Relaxed structures from a DFT study of interstitial H near the interface of amorphous HfO2 on amorphous In3GaZn2O8

They can include metastable forms and reference structures, such as a clean host or a free molecule. Learned potentials proposed many of the starting structures, and made any amorphous part.

A periodic cell (Ga10HHf40In30O160Zn20, net moment 1 μB), relaxed in r2SCAN:
261
Lattice="11 0 0 0 11 0 0 0 26.6804" pbc="T T T"
O 4.338 5.724 0.32
In 1.728 9.252 0.277
O 5.07 10.989 0.505
Ga 0.832 4.079 0.739
O 3.479 8.249 0.721
In 9.621 1.826 0.95
O 10.499 5.383 0.891
Zn 5.063 1.864 1.065
O 0.416 7.764 1.117
O 6.987 5.291 1.428
Zn 6.908 7.389 1.421
O 7.421 9.642 1.473
O 8.858 7.335 1.573
In 9.628 9.38 1.802
O 0.565 2.608 1.896
O 0.714 10.188 1.92
In 1.855 0.946 2.037
O 1.935 5.033 1.994
In 4.857 9.498 1.966
In 3.664 6.486 2.106
Zn 7.229 0.392 2.292
In 8.877 5.26 2.32
O 3.558 2.157 2.392
Ga 0.74 6.451 2.41
O 9.241 0.394 2.478
O 6.398 2.246 2.512
Zn 5.927 4.102 2.478
O 9.123 3.193 2.742
O 5.389 7.597 2.755
O 3.137 10.402 2.957
Zn 3.015 3.78 3.306
O 2.13 7.318 3.308
O 4.587 5.005 3.478
O 5.8 10.683 3.548
O 10.519 5.881 3.661
Zn 4.291 0.88 3.786
In 1.575 9.228 3.767
Zn 7.756 2.402 3.942
O 10.292 9.068 3.898
In 10.965 3.411 3.959
O 0.698 1.291 4.227
O 7.893 5.623 4.217
In 9.976 0.11 4.526
In 5.777 6.575 4.654
In 9.253 7.366 4.675
O 1.846 3.859 4.832
O 8.032 0.678 4.943
O 7.29 8.077 4.914
In 6.659 9.936 5.338
O 3.532 1.38 5.435
O 7.061 3.083 5.64
O 9.793 3.679 5.652
O 3.876 6.886 5.739
Ga 8.088 4.649 5.83
O 1.899 9.178 5.837
In 1.56 1.365 6.184
In 2.597 5.262 6.184
O 6.31 5.469 6.338
O 4.766 9.709 6.386
O 10.741 0.092 6.532
O 9.917 7.978 6.549
Ga 3.42 8.426 6.617
Ga 4.262 0.438 6.844
Zn 5.485 3.57 6.768
In 7.647 1.446 6.943
Zn 0.336 9.213 6.977
O 7.504 10.372 7.212
O 5.576 1.574 7.406
O 3.79 4.138 7.424
O 8.792 5.365 7.436
O 1.03 5.556 7.482
In 10.547 4.026 7.674
O 2.732 0.417 7.848
O 0.847 2.341 7.931
Ga 9.14 7.113 7.924
O 9.077 2.336 8.104
Zn 6.484 6.045 8.127
O 2.994 8.074 8.436
In 10.342 0.592 8.571
O 6.368 4.046 8.749
O 7.544 7.608 8.748
O 0.555 9.738 8.896
Zn 1.429 6.687 8.996
In 7.046 9.741 9.099
Zn 2.137 2.062 9.328
O 10.386 7.031 9.282
Zn 5.403 1.353 9.401
In 4.365 4.464 9.412
In 2.678 9.955 9.425
O 4.911 10.431 9.607
O 7.267 1.161 9.719
O 5.341 6.403 9.734
O 9.1 10.038 9.749
In 8.021 3.347 9.763
O 10.045 4.256 9.817
O 3.99 2.495 9.936
O 2.753 5.57 10.243
Ga 10.535 8.778 10.268
O 10.412 1.244 10.53
O 2.232 0.527 10.693
In 3.763 7.356 10.687
O 1.319 7.79 10.748
Ga 9.783 5.923 10.785
In 7.011 7.107 10.989
O 6.613 9.145 11.133
O 1.664 3.022 11.243
O 7.986 5.284 11.151
In 8.523 0.571 11.266
O 9.161 7.678 11.349
In 10.579 3.057 11.63
O 3.466 9.189 11.564
Ga 5.111 10.158 11.568
Zn 0.713 0.377 11.85
O 8.446 2.718 11.805
In 3.45 1.835 11.912
In 1.99 4.868 12.087
O 10.902 9.638 12.066
O 5.394 0.939 12.232
O 10.848 5.247 12.193
O 4.203 3.97 12.297
O 5.34 6.93 12.441
H 5.075 3.593 12.577
In 1.48 8.291 12.763
Zn 7.956 4.284 12.905
In 9.212 8.796 13.123
O 8.096 10.693 13.061
O 10.792 1.516 13.159
O 2.739 6.475 13.272
Ga 4.751 5.479 13.381
O 2.55 0.963 13.581
O 5.175 9.898 13.645
O 6.239 4.328 13.73
O 10.795 7.492 13.862
Zn 5.895 8.128 13.946
O 1.22 3.946 13.958
O 7.741 7.738 14.055
Hf 6.354 0.441 14.219
O 9.15 4.627 14.406
Hf 10.96 5.586 14.406
Zn 3.369 10.375 14.373
Zn 9.747 0.738 14.682
Hf 1.153 2.052 14.701
O 2.249 8.763 14.686
O 5.206 1.973 15.047
O 4.291 5.37 15.171
O 8.057 0.442 15.415
O 0.448 10.97 15.399
Hf 3.122 7.056 15.489
Zn 8.262 6.739 15.557
O 4.919 8.034 15.646
O 10.404 2.464 15.658
Hf 5.804 3.933 15.734
O 1.461 5.935 15.871
O 2.449 2.415 16.219
O 5.811 10.793 16.155
O 7.462 2.817 16.345
O 9.97 5.978 16.265
O 3.082 10.759 16.305
Hf 9.21 3.896 16.435
O 6.971 5.453 16.374
Hf 1.327 9.78 16.693
Hf 4.331 1.252 16.834
O 7.632 7.966 17.047
Hf 5.807 8.968 17.205
Hf 7.78 0.946 17.333
O 4.672 3.419 17.32
O 2.51 7.882 17.331
O 10.79 8.311 17.38
O 0.11 4.136 17.594
Hf 0.602 6.424 17.681
O 9.477 10.708 17.667
Hf 1.993 3.342 17.913
O 8.604 4.666 18.226
O 5.929 1.297 18.305
O 9.217 2.104 18.251
Hf 7.063 6.047 18.345
Hf 9.029 8.832 18.34
O 5.291 7.41 18.409
O 4.488 9.926 18.527
O 7.217 10.059 18.512
O 1.271 10.698 18.483
O 3.348 1.911 18.666
O 2.167 5.204 18.715
O 0.873 2.157 19.119
Hf 10.465 0.584 19.248
O 5.957 4.847 19.337
Hf 5.231 3.025 19.436
Hf 10.034 3.696 19.442
Hf 3.593 8.176 19.381
O 10.659 5.887 19.512
O 8.333 7.209 19.489
O 1.473 7.737 19.751
O 9.998 9.506 20.002
Hf 5.891 10.724 20.041
Hf 2.492 0.696 20.09
O 6.818 2.457 20.492
O 3.618 6.595 20.65
O 4.506 1.057 20.72
O 9.809 1.961 20.713
O 8.7 4.518 20.733
Hf 1.518 5.797 20.651
O 2.71 9.73 20.731
O 5.08 9.057 20.91
O 0.627 0.201 21.009
O 0.477 4.008 21.037
O 4.272 3.704 21.127
Hf 9.282 6.362 21.154
Hf 0.695 9.091 21.202
O 7.331 10.674 21.381
O 2.287 1.942 21.713
O 0.094 6.99 21.885
Hf 7.485 3.486 21.997
Hf 0.304 2.157 22.096
O 8.018 7.627 22.091
Hf 4.396 5.505 22.209
O 6.408 5.206 22.38
O 2.258 5.65 22.534
Hf 4.143 2.161 22.649
Hf 3.904 9.141 22.598
Hf 8.203 9.541 22.667
O 1.961 8.572 22.818
O 10.219 9.406 22.796
O 4.183 0.042 23.109
O 8.854 5.377 23.082
O 6.184 2.361 23.243
O 8.899 2.618 23.274
O 4.805 7.37 23.267
O 4.031 4.062 23.611
O 0.597 0.68 23.727
O 0.44 3.26 23.814
Hf 7.255 6.595 23.808
Hf 1.349 6.876 23.835
O 8.617 10.929 24.249
O 7.271 8.658 24.262
Hf 9.725 4.208 24.545
O 3.215 1.849 24.555
Hf 7.518 1.707 24.682
Hf 10.505 10.248 24.7
O 3.755 9.198 24.849
O 6.13 0.19 24.913
O 10.929 5.911 24.898
O 5.754 5.787 24.994
O 2.803 6.304 25.046
O 0.588 8.504 25.24
Hf 4.122 0.123 25.26
Hf 1.175 1.888 25.28
O 8.039 3.515 25.485
O 8.402 6.27 25.49
Hf 3.862 4.3 25.586
Hf 4.486 7.376 25.595
Hf 7.276 9.893 26.081
O 10.844 0.556 26.208
O 10.594 3.112 26.185
O 9.286 9.148 26.211
O 5.299 3.122 26.32
O 2.164 3.517 26.273
Zn 6.751 4.68 26.307
Hf 10.031 7.114 26.351
O 2.384 0.31 26.499
O 6.049 8.276 26.548
O 7.925 0.961 26.634

A periodic cell (Ga10HHf40In30O160Zn20, charge -1), relaxed in r2SCAN:
261
Lattice="11 0 0 0 11 0 0 0 26.6804" pbc="T T T"
O 4.322 5.697 0.315
In 1.723 9.243 0.279
O 5.054 10.963 0.498
Ga 0.82 4.063 0.736
O 3.471 8.229 0.718
In 9.602 1.812 0.945
O 10.482 5.362 0.876
Zn 5.043 1.841 1.058
O 0.416 7.739 1.109
O 6.96 5.269 1.423
Zn 6.898 7.376 1.416
O 7.414 9.622 1.463
O 8.849 7.317 1.562
In 9.624 9.37 1.791
O 0.532 2.6 1.888
O 0.713 10.17 1.912
O 1.916 5.009 2.009
In 4.837 9.485 1.977
In 1.816 0.94 2.108
In 3.651 6.462 2.101
Zn 7.225 0.359 2.311
In 8.857 5.244 2.301
O 3.533 2.149 2.378
Ga 0.731 6.441 2.413
O 9.232 0.382 2.477
O 6.352 2.211 2.533
Zn 5.913 4.082 2.494
O 9.085 3.178 2.731
O 5.378 7.577 2.742
O 3.134 10.393 2.98
Zn 2.995 3.756 3.329
O 2.125 7.297 3.315
O 4.558 4.989 3.485
O 5.805 10.649 3.56
O 10.508 5.847 3.653
Zn 4.326 0.892 3.763
In 1.572 9.21 3.79
Zn 7.739 2.368 3.942
In 10.926 3.425 3.948
O 10.289 9.053 3.869
O 0.708 1.292 4.2
O 7.868 5.622 4.188
In 9.994 0.095 4.531
In 5.752 6.573 4.65
In 9.23 7.366 4.65
O 1.825 3.783 4.885
O 7.259 8.06 4.945
O 8.045 0.656 4.958
O 3.575 1.437 5.404
In 6.658 9.929 5.376
O 7.061 3.063 5.637
O 9.781 3.701 5.662
Ga 8.066 4.648 5.799
O 3.878 6.897 5.776
O 1.878 9.139 5.864
In 1.591 1.56 6.147
In 2.592 5.265 6.171
O 6.275 5.428 6.309
O 4.748 9.73 6.423
O 10.778 0.175 6.534
O 9.843 8.111 6.492
Ga 3.411 8.439 6.643
Ga 4.255 0.479 6.819
Zn 5.47 3.549 6.778
In 7.67 1.451 6.952
Zn 0.31 9.277 6.98
O 7.499 10.383 7.253
O 5.593 1.569 7.422
O 3.755 4.118 7.421
O 8.762 5.455 7.373
O 1.007 5.62 7.436
In 10.51 4.13 7.687
O 2.723 0.518 7.819
Ga 9.059 7.221 7.851
O 0.842 2.446 7.954
O 9.076 2.416 8.124
Zn 6.494 6.008 8.09
In 10.418 0.716 8.544
O 2.976 8.132 8.498
O 6.351 4.03 8.743
O 7.478 7.63 8.736
Zn 1.451 6.79 8.903
O 0.605 9.83 8.92
O 10.377 7.255 9.108
In 7.015 9.77 9.143
Zn 5.425 1.378 9.414
Zn 2.123 2.128 9.385
In 4.301 4.471 9.413
In 2.723 10.083 9.396
O 5.348 6.364 9.691
O 4.884 10.461 9.663
O 7.284 1.152 9.757
In 8.016 3.34 9.765
O 9.069 10.031 9.798
O 4.007 2.503 9.934
O 9.946 4.497 9.875
O 2.692 5.685 10.183
Ga 10.54 8.891 10.201
O 10.446 1.282 10.515
In 3.842 7.363 10.648
O 2.301 0.585 10.752
Ga 10.305 6.187 10.767
In 7.001 7.07 10.943
O 0.873 7.5 10.914
O 6.488 9.067 11.137
O 1.64 3.077 11.178
In 8.586 0.577 11.296
O 7.356 5.006 11.307
H 6.451 4.661 11.35
O 9.028 7.434 11.374
O 3.302 9.122 11.533
In 10.609 3.112 11.635
Ga 5.02 10.139 11.614
O 8.513 2.705 11.791
Zn 0.763 0.41 11.862
In 3.551 1.988 11.978
O 10.831 9.668 12.022
In 2.079 4.884 12.107
O 4.051 4.096 12.171
O 5.395 0.906 12.272
O 10.885 5.21 12.263
O 5.228 6.815 12.456
In 1.368 8.329 12.81
O 8.047 10.636 13.039
Zn 8.078 4.108 13.052
In 9.113 8.735 13.07
O 10.775 1.505 13.155
Ga 4.953 5.188 13.303
O 2.273 6.489 13.484
O 2.562 0.994 13.569
O 5.1 9.837 13.618
O 6.362 4.146 13.832
O 10.669 7.549 13.924
Zn 5.8 8.033 13.931
O 1.23 3.896 13.989
O 7.657 7.697 14.06
Hf 6.315 0.396 14.216
O 9.253 4.638 14.439
Hf 0.085 5.64 14.424
Zn 3.318 10.382 14.375
Zn 9.749 0.697 14.693
Hf 1.147 2.038 14.706
O 2.217 8.774 14.735
O 4.315 5.329 15.049
O 5.211 1.936 15.103
O 8.029 0.476 15.392
Hf 3.106 6.982 15.427
O 0.437 10.92 15.38
Zn 8.303 6.721 15.542
O 10.392 2.404 15.689
O 4.882 7.982 15.661
Hf 5.811 3.912 15.796
O 1.518 5.838 15.982
O 5.785 10.722 16.13
O 2.441 2.371 16.235
O 10.023 5.985 16.284
O 3.069 10.741 16.315
O 7.488 2.838 16.396
Hf 9.27 3.898 16.44
O 6.961 5.463 16.382
Hf 1.322 9.74 16.677
Hf 4.315 1.212 16.843
O 7.64 7.945 17.044
Hf 5.804 8.925 17.189
Hf 7.791 0.951 17.328
O 4.616 3.419 17.347
O 2.501 7.847 17.339
O 10.792 8.305 17.396
O 0.12 4.098 17.619
Hf 0.627 6.434 17.728
O 9.477 10.697 17.654
Hf 2.012 3.323 17.919
O 8.626 4.658 18.226
O 5.931 1.281 18.287
O 9.22 2.077 18.284
Hf 7.082 6.028 18.347
Hf 9.022 8.824 18.335
O 5.295 7.382 18.421
O 4.489 9.897 18.521
O 7.215 10.043 18.502
O 1.272 10.671 18.485
O 3.349 1.876 18.676
O 2.178 5.169 18.764
O 0.886 2.133 19.134
Hf 10.473 0.561 19.245
O 5.971 4.814 19.325
Hf 5.225 3.001 19.438
Hf 3.58 8.144 19.352
Hf 10.042 3.67 19.454
O 10.662 5.853 19.533
O 8.347 7.197 19.493
O 1.452 7.699 19.74
O 9.993 9.495 20.001
Hf 5.895 10.697 20.032
Hf 2.491 0.662 20.087
O 6.817 2.433 20.492
O 4.512 1.031 20.718
O 9.817 1.931 20.727
O 8.695 4.495 20.734
Hf 1.515 5.764 20.67
O 3.611 6.595 20.666
O 2.711 9.688 20.717
O 5.092 9.044 20.913
O 0.633 0.17 21.015
O 4.269 3.687 21.123
O 0.474 3.982 21.058
Hf 9.281 6.337 21.159
Hf 0.691 9.065 21.195
O 7.338 10.658 21.37
O 2.291 1.915 21.711
O 0.088 6.969 21.897
Hf 7.481 3.465 21.995
Hf 0.311 2.127 22.101
O 8.015 7.606 22.089
Hf 4.394 5.488 22.21
O 6.404 5.186 22.374
O 2.257 5.628 22.548
Hf 4.14 2.137 22.646
Hf 3.905 9.113 22.585
Hf 8.201 9.523 22.659
O 1.958 8.551 22.812
O 10.216 9.386 22.792
O 4.168 0.017 23.102
O 8.845 5.356 23.083
O 6.178 2.34 23.239
O 8.891 2.597 23.274
O 4.811 7.346 23.266
O 4.03 4.041 23.606
O 0.598 0.656 23.731
O 0.438 3.234 23.815
Hf 7.245 6.579 23.807
Hf 1.342 6.862 23.838
O 8.611 10.912 24.24
O 7.265 8.643 24.252
Hf 9.724 4.18 24.54
O 3.215 1.834 24.552
Hf 7.509 1.686 24.68
Hf 10.498 10.227 24.698
O 3.753 9.169 24.839
O 6.12 0.17 24.906
O 10.919 5.891 24.891
O 5.745 5.761 24.991
O 2.794 6.284 25.045
O 0.581 8.484 25.236
Hf 4.109 0.096 25.252
Hf 1.172 1.857 25.292
O 8.033 3.497 25.482
O 8.39 6.262 25.486
Hf 3.854 4.273 25.58
Hf 4.477 7.353 25.595
Hf 7.265 9.873 26.075
O 10.825 0.534 26.206
O 10.586 3.088 26.176
O 9.277 9.129 26.202
O 5.292 3.095 26.311
O 2.152 3.501 26.27
Zn 6.738 4.653 26.305
Hf 10.023 7.096 26.346
O 2.369 0.285 26.468
O 6.047 8.25 26.532
O 7.91 0.942 26.626

A periodic cell (Ga10HHf40In30O160Zn20, charge -1), relaxed in r2SCAN:
261
Lattice="11 0 0 0 11 0 0 0 26.6804" pbc="T T T"
O 4.324 5.712 0.31
In 1.724 9.251 0.287
O 5.065 10.967 0.485
Ga 0.816 4.069 0.737
O 3.477 8.239 0.706
In 9.602 1.816 0.949
O 10.475 5.363 0.865
Zn 5.052 1.841 1.07
O 0.421 7.736 1.102
O 6.971 5.275 1.419
Zn 6.897 7.378 1.422
O 8.849 7.32 1.543
O 7.411 9.637 1.466
In 9.62 9.361 1.804
O 0.539 2.599 1.879
O 0.703 10.169 1.913
O 1.922 5.017 1.995
In 4.841 9.489 1.971
In 1.816 0.941 2.11
In 3.66 6.466 2.105
In 8.864 5.248 2.31
Zn 7.232 0.358 2.355
O 3.543 2.143 2.39
Ga 0.739 6.443 2.414
O 9.239 0.377 2.47
O 6.38 2.214 2.517
Zn 5.931 4.079 2.491
O 9.101 3.179 2.726
O 5.383 7.582 2.744
O 3.127 10.389 2.961
Zn 3.009 3.763 3.327
O 2.132 7.308 3.301
O 4.577 4.988 3.472
O 10.512 5.85 3.65
O 5.786 10.649 3.559
Zn 4.298 0.876 3.785
In 1.569 9.211 3.79
Zn 7.753 2.395 3.947
O 10.284 9.036 3.89
In 10.949 3.414 3.958
O 0.706 1.277 4.202
O 7.875 5.593 4.208
In 9.98 0.087 4.523
In 5.762 6.551 4.659
In 9.246 7.341 4.69
O 8.024 0.648 4.925
O 1.839 3.814 4.861
O 7.277 8.044 4.917
O 3.54 1.375 5.434
In 6.652 9.902 5.355
O 7.035 3.057 5.642
O 9.766 3.648 5.648
Ga 8.062 4.626 5.829
O 3.873 6.861 5.756
O 1.898 9.14 5.856
In 1.562 1.408 6.175
In 2.598 5.229 6.216
O 6.293 5.437 6.343
O 4.76 9.691 6.406
O 10.757 0.094 6.516
O 9.894 7.984 6.561
Ga 3.421 8.403 6.633
Ga 4.254 0.424 6.844
Zn 5.469 3.544 6.813
In 7.642 1.416 6.922
Zn 0.327 9.207 6.976
O 7.506 10.345 7.224
O 5.578 1.544 7.422
O 8.779 5.351 7.427
O 3.778 4.123 7.482
O 0.99 5.556 7.452
In 10.528 4.009 7.667
O 2.727 0.428 7.853
O 0.839 2.336 7.947
Ga 9.116 7.099 7.924
O 9.058 2.307 8.102
Zn 6.465 6.006 8.135
O 2.989 8.081 8.464
In 10.34 0.582 8.552
O 6.353 4.026 8.774
O 7.519 7.574 8.759
O 0.544 9.74 8.894
Zn 1.381 6.67 8.983
In 7.033 9.701 9.111
O 10.365 7.009 9.282
Zn 5.411 1.304 9.407
Zn 2.138 2.053 9.358
In 2.653 9.984 9.429
In 4.348 4.436 9.491
O 4.906 10.384 9.632
O 5.326 6.375 9.747
O 9.085 9.993 9.749
O 7.27 1.113 9.759
In 8.001 3.288 9.764
O 10.019 4.224 9.814
O 4.011 2.451 9.939
O 2.691 5.608 10.188
Ga 10.527 8.763 10.272
O 10.425 1.187 10.525
In 3.72 7.395 10.578
O 2.291 0.524 10.754
Ga 9.775 5.896 10.778
O 1.27 7.828 10.753
In 6.971 7.054 11.006
O 1.657 3.005 11.183
O 7.978 5.238 11.167
O 6.595 9.092 11.168
In 8.552 0.488 11.277
O 9.13 7.636 11.345
In 10.618 3.014 11.581
O 3.448 9.153 11.613
Ga 5.09 10.12 11.589
Zn 0.746 0.348 11.849
O 8.473 2.634 11.802
In 3.543 1.929 11.961
In 2.023 4.847 12.057
O 10.825 9.649 12.08
O 4.04 4.04 12.212
O 10.845 5.228 12.187
O 5.426 0.896 12.267
O 5.203 6.876 12.457
In 1.402 8.325 12.78
Zn 8.228 4.198 12.856
In 9.122 8.722 13.121
O 8.075 10.626 13.091
O 10.814 1.492 13.16
Ga 4.794 5.281 13.241
O 2.307 6.465 13.45
O 2.615 0.992 13.604
O 5.183 9.857 13.67
O 6.538 4.659 13.801
O 1.225 3.9 13.95
O 10.705 7.539 13.93
Zn 5.822 8.053 13.946
O 7.658 7.525 14.014
H 6.927 5.512 14.089
Hf 6.352 0.429 14.195
O 9.258 4.617 14.417
Hf 0.082 5.626 14.39
Zn 3.368 10.359 14.356
Zn 9.769 0.709 14.686
Hf 1.175 2.042 14.687
O 2.236 8.777 14.72
O 5.268 2.053 15.048
O 4.31 5.318 15.032
O 8.05 0.524 15.401
Hf 3.094 7.002 15.42
O 0.453 10.936 15.391
Zn 8.364 6.799 15.625
O 10.434 2.42 15.694
O 4.881 7.992 15.669
Hf 5.774 3.958 15.844
O 1.519 5.842 15.963
O 5.793 10.806 16.134
O 2.482 2.428 16.215
O 10.036 5.99 16.261
O 3.092 10.768 16.304
O 7.478 2.893 16.376
Hf 9.285 3.899 16.42
O 6.919 5.53 16.379
Hf 1.344 9.76 16.676
Hf 4.315 1.261 16.814
O 7.644 8.019 17.021
Hf 5.789 8.975 17.185
Hf 7.781 0.988 17.326
O 2.491 7.858 17.32
O 4.645 3.49 17.364
O 10.784 8.327 17.387
O 0.119 4.129 17.615
Hf 0.634 6.458 17.715
O 9.467 10.736 17.659
Hf 1.998 3.354 17.908
O 8.624 4.702 18.192
O 5.921 1.328 18.276
O 9.219 2.124 18.259
Hf 9.026 8.864 18.341
Hf 7.075 6.058 18.357
O 5.309 7.427 18.419
O 4.482 9.928 18.517
O 7.205 10.083 18.5
O 1.276 10.699 18.474
O 3.357 1.908 18.647
O 2.181 5.192 18.753
O 0.891 2.159 19.121
Hf 10.475 0.597 19.238
O 5.979 4.844 19.34
Hf 10.031 3.709 19.443
Hf 3.593 8.174 19.375
Hf 5.233 3.026 19.461
O 10.664 5.889 19.517
O 8.345 7.234 19.483
O 1.466 7.729 19.737
O 9.999 9.529 19.997
Hf 5.89 10.722 20.033
Hf 2.493 0.698 20.076
O 6.827 2.456 20.493
O 4.511 1.066 20.707
O 9.816 1.966 20.709
O 8.674 4.532 20.703
Hf 1.516 5.791 20.665
O 3.619 6.609 20.662
O 2.711 9.727 20.716
O 5.081 9.062 20.901
O 0.633 0.203 21.003
O 0.463 4.014 21.045
O 4.268 3.711 21.129
Hf 9.284 6.362 21.155
Hf 0.695 9.096 21.195
O 7.328 10.669 21.372
O 2.289 1.945 21.702
O 0.093 6.993 21.885
Hf 7.495 3.493 22.002
Hf 0.306 2.153 22.1
O 8.018 7.622 22.084
Hf 4.394 5.512 22.223
O 6.404 5.203 22.378
O 2.256 5.649 22.54
Hf 3.905 9.136 22.594
Hf 4.139 2.161 22.652
Hf 8.204 9.539 22.66
O 1.961 8.573 22.806
O 10.221 9.402 22.782
O 4.171 0.042 23.094
O 8.849 5.359 23.06
O 6.182 2.36 23.226
O 8.906 2.611 23.262
O 4.814 7.367 23.257
O 4.029 4.059 23.61
O 0.593 0.676 23.722
O 0.443 3.256 23.81
Hf 7.25 6.592 23.808
Hf 1.344 6.882 23.84
O 7.271 8.656 24.249
O 8.62 10.927 24.226
O 3.216 1.85 24.549
Hf 9.725 4.201 24.545
Hf 7.517 1.694 24.669
Hf 10.501 10.239 24.699
O 3.765 9.188 24.829
O 6.126 0.182 24.893
O 10.925 5.905 24.883
O 5.75 5.78 24.988
O 2.8 6.302 25.035
O 0.587 8.498 25.231
Hf 4.114 0.114 25.254
Hf 1.17 1.869 25.289
O 8.021 3.514 25.456
O 8.405 6.256 25.466
Hf 3.85 4.285 25.588
Hf 4.483 7.369 25.598
Hf 7.266 9.892 26.082
O 10.832 0.54 26.201
O 10.578 3.091 26.167
O 9.276 9.139 26.195
O 5.282 3.104 26.319
O 2.145 3.514 26.263
Zn 6.732 4.657 26.305
Hf 10.024 7.106 26.347
O 2.373 0.294 26.464
O 6.057 8.258 26.529
O 7.923 0.954 26.604
